Relaxed point defects in Ca3Pd2 (R-3)

Each is one defect in a periodic cell, named by the atoms that it adds and removes. Nearby atoms may have rearranged, and its site needn't be the most stable one. Unless it was free, the lattice is the bulk crystal's, which may come from another functional.

One interstitial H atom (Ca27HPd18), relaxed in r2SCAN+rVV10 with the lattice free:
46
Lattice="-8.8544 0 0 4.4272 7.6681 0 0 0 -16.7372" pbc="T T T"
Ca -4.423 7.662 -16.73
Ca 1.016 3.18 -15.451
Ca -2.168 5.193 -15.451
Ca 1.166 6.944 -15.451
Pd -6.379 0.465 -15.069
Pd -1.639 1.898 -15.069
Pd -5.25 5.286 -15.069
Ca -4.423 2.55 -14.613
H 0.004 5.106 -13.957
Ca -4.423 7.662 -13.301
Pd -2.779 0.645 -12.845
Pd -6.894 2.078 -12.845
Pd -3.595 4.925 -12.845
Ca -1.157 3.267 -12.463
Ca 2.177 5.019 -12.463
Ca -1.007 7.031 -12.463
Ca -4.423 2.55 -11.185
Ca -2.25 0.067 -9.95
Ca -7.659 1.91 -9.95
Ca -3.359 5.672 -9.95
Pd -5.302 0.148 -9.522
Pd -1.903 2.989 -9.522
Pd -6.063 4.512 -9.522
Ca 0.004 5.106 -8.993
Ca -4.423 2.55 -7.772
Pd 1.643 3.157 -7.283
Pd -2.502 4.661 -7.283
Pd 0.873 7.499 -7.283
Ca -1.053 1.986 -6.827
Ca 3.235 5.75 -6.827
Ca -2.168 7.581 -6.827
Ca 0.004 5.106 -5.589
Ca -3.365 0.557 -4.35
Ca -6.677 2.63 -4.35
Ca -3.226 4.462 -4.35
Pd -0.864 2.713 -3.895
Pd 2.511 5.55 -3.895
Pd -1.634 7.055 -3.895
Ca -4.423 7.662 -3.405
Ca 0.004 5.106 -2.184
Pd 0.884 2.396 -1.655
Pd -2.782 5.699 -1.655
Pd 1.912 7.222 -1.655
Ca -5.614 0.634 -1.227
Ca -2.168 2.476 -1.227
Ca -5.486 4.539 -1.227
